Relaxed structures: Pbca PdSe2(001) on Pm-3m SrTiO3(110)

2 cells of PdSe2(001) on 3 of SrTiO3(110), with [100] along [1-10]; the film is strained by −0.8% and −4.5% in the plane and +5.6% along its normal. The learned potential PET-MAD placed the film on the substrate, for up to three pairs of terminations. DFT then relaxed up to 6 Å on each side of the interface, with the rest of the substrate held and the rest of the film rigid, and the same atoms of each slab alone.

The interface (63 O, 24 Pd, 48 Se, 21 Sr and 21 Ti atoms), relaxed in r2SCAN+rVV10:
177
Lattice="0 5.5182 0 -11.7059 0 0 0 0 56" pbc="T T F"
O -9.752 4.438 6.657
O -5.85 4.438 6.657
O -1.948 4.438 6.657
O -11.704 2.602 7.563
O -7.802 2.602 7.563
O -3.9 2.602 7.563
Sr -11.704 0.075 7.739
Sr -7.802 0.075 7.739
Sr -3.901 0.075 7.739
Ti -9.754 3.034 7.686
Ti -5.852 3.034 7.686
Ti -1.95 3.034 7.686
O -9.754 1.203 8.976
O -5.852 1.203 8.976
O -1.95 1.203 8.976
O -9.755 3.964 9.236
O -5.854 3.964 9.236
O -1.952 3.964 9.236
Ti -9.753 0.065 10.463
Ti -5.851 0.065 10.463
Ti -1.949 0.065 10.463
Sr -11.705 2.793 10.509
Sr -7.803 2.793 10.509
Sr -3.901 2.793 10.509
O -7.804 5.502 10.471
O -3.902 5.502 10.471
O 0 5.502 10.471
O -9.755 1.38 11.856
O -5.853 1.38 11.856
O -1.951 1.38 11.856
O -9.755 4.139 11.856
O -5.853 4.139 11.856
O -1.951 4.139 11.856
Sr -7.804 0 13.235
Sr -3.902 0 13.235
Sr 0 0 13.235
Ti -9.755 2.759 13.235
O -7.804 2.759 13.235
Ti -5.853 2.759 13.235
O -3.902 2.759 13.235
Ti -1.951 2.759 13.235
O 0 2.759 13.235
O -9.755 1.38 14.615
O -5.853 1.38 14.615
O -1.951 1.38 14.615
O -9.755 4.139 14.615
O -5.853 4.139 14.615
O -1.951 4.139 14.615
Ti -9.755 0 15.994
O -7.804 0 15.994
Ti -5.853 0 15.994
O -3.902 0 15.994
Ti -1.951 0 15.994
O 0 0 15.994
Sr -7.804 2.759 15.994
Sr -3.902 2.759 15.994
Sr 0 2.759 15.994
O -9.755 1.38 17.374
O -5.853 1.38 17.374
O -1.951 1.38 17.374
O -9.755 4.139 17.374
O -5.853 4.139 17.374
O -1.951 4.139 17.374
Sr -7.804 0 18.753
Sr -3.902 0 18.753
Sr 0 0 18.753
Ti -9.755 2.759 18.753
O -7.804 2.759 18.753
Ti -5.853 2.759 18.753
O -3.902 2.759 18.753
Ti -1.951 2.759 18.753
O 0 2.759 18.753
O -1.951 4.143 20.071
O -9.746 4.161 20.068
O -5.861 4.161 20.07
O -9.749 1.403 20.198
O -5.858 1.404 20.203
O -1.954 1.389 20.185
Ti -9.763 0.029 21.519
Ti -5.849 0.03 21.524
Ti -1.955 0.032 21.539
Sr -7.806 2.757 21.471
Sr -3.881 2.754 21.474
Sr -0.023 2.752 21.466
O -7.804 5.464 21.538
O -3.904 5.46 21.507
O 0.001 5.467 21.501
O -9.781 3.902 22.702
O -5.839 3.901 22.705
O -1.944 3.904 22.71
O -9.773 1.127 23.048
O -1.954 1.15 23.024
O -5.834 1.125 23.056
Ti -9.763 2.938 24.232
Ti -5.852 2.942 24.235
Sr -11.69 0.026 24.258
Sr -3.918 0.034 24.288
O -7.809 2.546 24.277
Ti -1.948 3.002 24.298
Sr -7.807 5.516 24.26
O -3.884 2.591 24.37
O -0.018 2.58 24.374
O -9.722 4.304 25.317
O -5.888 4.306 25.321
O -1.947 4.467 25.268
Se -10.869 0.909 27.389
Se -2.132 2.413 27.396
Se -5.028 0.9 27.455
Se -7.905 2.509 27.454
Pd -7.251 0.314 28.248
Pd -1.395 0.271 28.182
Pd -10.165 3.072 28.169
Pd -4.322 3.063 28.244
Se -0.702 3.587 28.905
Se -9.497 5.264 28.949
Se -6.548 3.632 29.049
Se -3.611 5.252 28.986
Se -6.584 0.864 31.482
Se -0.732 0.862 31.475
Se -9.511 2.486 31.471
Se -3.655 2.485 31.473
Pd -10.203 0.296 32.268
Pd -4.35 0.296 32.268
Pd -7.276 3.058 32.264
Pd -1.423 3.058 32.264
Se -10.879 3.609 33.063
Se -5.026 3.609 33.063
Se -7.96 5.245 33.059
Se -2.107 5.245 33.059
Se -10.887 0.858 35.552
Se -5.034 0.858 35.552
Se -7.966 2.49 35.562
Se -2.113 2.49 35.562
Pd -7.281 0.302 36.355
Pd -1.429 0.302 36.355
Pd -10.207 3.059 36.357
Pd -4.354 3.059 36.357
Se -6.595 3.632 37.145
Se -0.742 3.632 37.145
Se -9.531 5.266 37.155
Se -3.678 5.266 37.155
Se -9.523 2.498 39.642
Se -3.67 2.498 39.642
Se -6.59 0.87 39.654
Se -0.738 0.87 39.654
Pd -10.203 0.296 40.447
Pd -4.35 0.296 40.447
Pd -7.276 3.058 40.443
Pd -1.423 3.058 40.443
Se -10.879 3.609 41.242
Se -5.026 3.609 41.242
Se -7.96 5.245 41.238
Se -2.107 5.245 41.238
Se -10.887 0.858 43.731
Se -5.034 0.858 43.731
Se -7.966 2.49 43.741
Se -2.113 2.49 43.741
Pd -7.281 0.302 44.534
Pd -1.429 0.302 44.534
Pd -10.207 3.059 44.536
Pd -4.354 3.059 44.536
Se -6.598 3.625 45.314
Se -0.745 3.625 45.314
Se -9.526 5.255 45.318
Se -3.673 5.255 45.318
Se -6.527 0.864 47.783
Se -0.674 0.864 47.783
Se -9.452 2.492 47.787
Se -3.599 2.492 47.787
Pd -10.13 0.281 48.53
Pd -4.277 0.281 48.53
Pd -7.205 3.072 48.531
Pd -1.352 3.072 48.531
Se -10.825 3.617 49.355
Se -4.972 3.617 49.355
Se -7.897 5.257 49.355
Se -2.044 5.257 49.355

The strained slab of Pbca PdSe2(001) alone (24 Pd and 48 Se atoms), relaxed in r2SCAN+rVV10:
72
Lattice="0 5.5182 0 -11.7059 0 0 0 0 35.84" pbc="T T F"
Se -10.869 0.857 6.94
Se -5.015 0.857 6.94
Se -7.942 2.48 6.94
Se -2.089 2.48 6.942
Pd -7.239 0.306 7.77
Pd -1.386 0.305 7.771
Pd -10.165 3.032 7.77
Pd -4.313 3.032 7.771
Se -6.558 3.614 8.519
Se -0.704 3.614 8.52
Se -9.484 5.242 8.518
Se -3.631 5.242 8.52
Se -6.642 0.859 11.002
Se -0.789 0.859 11.002
Se -9.567 2.479 10.995
Se -3.714 2.479 10.995
Pd -10.261 0.291 11.788
Pd -4.408 0.291 11.788
Pd -7.335 3.053 11.784
Pd -1.482 3.053 11.784
Se -10.937 3.604 12.582
Se -5.084 3.604 12.582
Se -8.018 5.24 12.578
Se -2.165 5.24 12.578
Se -10.945 0.853 15.072
Se -5.092 0.853 15.072
Se -8.024 2.485 15.082
Se -2.171 2.485 15.082
Pd -7.34 0.298 15.874
Pd -1.487 0.298 15.874
Pd -10.265 3.054 15.877
Pd -4.412 3.054 15.877
Se -6.653 3.627 16.665
Se -0.8 3.627 16.665
Se -9.589 5.261 16.674
Se -3.736 5.261 16.674
Se -6.649 0.865 19.174
Se -0.796 0.865 19.174
Se -9.581 2.493 19.162
Se -3.728 2.493 19.162
Pd -10.261 0.291 19.967
Pd -4.408 0.291 19.967
Pd -7.335 3.053 19.963
Pd -1.482 3.053 19.963
Se -10.937 3.604 20.761
Se -5.084 3.604 20.761
Se -8.018 5.24 20.758
Se -2.165 5.24 20.758
Se -10.945 0.853 23.251
Se -5.092 0.853 23.251
Se -8.024 2.485 23.261
Se -2.171 2.485 23.261
Pd -7.34 0.298 24.053
Pd -1.487 0.298 24.053
Pd -10.265 3.054 24.056
Pd -4.412 3.054 24.056
Se -6.656 3.62 24.834
Se -0.803 3.62 24.834
Se -9.584 5.25 24.838
Se -3.731 5.25 24.838
Se -6.585 0.859 27.303
Se -0.732 0.859 27.303
Se -9.51 2.487 27.306
Se -3.657 2.487 27.306
Pd -10.188 0.276 28.049
Pd -4.335 0.276 28.049
Pd -7.263 3.067 28.051
Pd -1.41 3.067 28.051
Se -10.883 3.612 28.874
Se -5.03 3.612 28.874
Se -7.955 5.253 28.875
Se -2.102 5.253 28.875
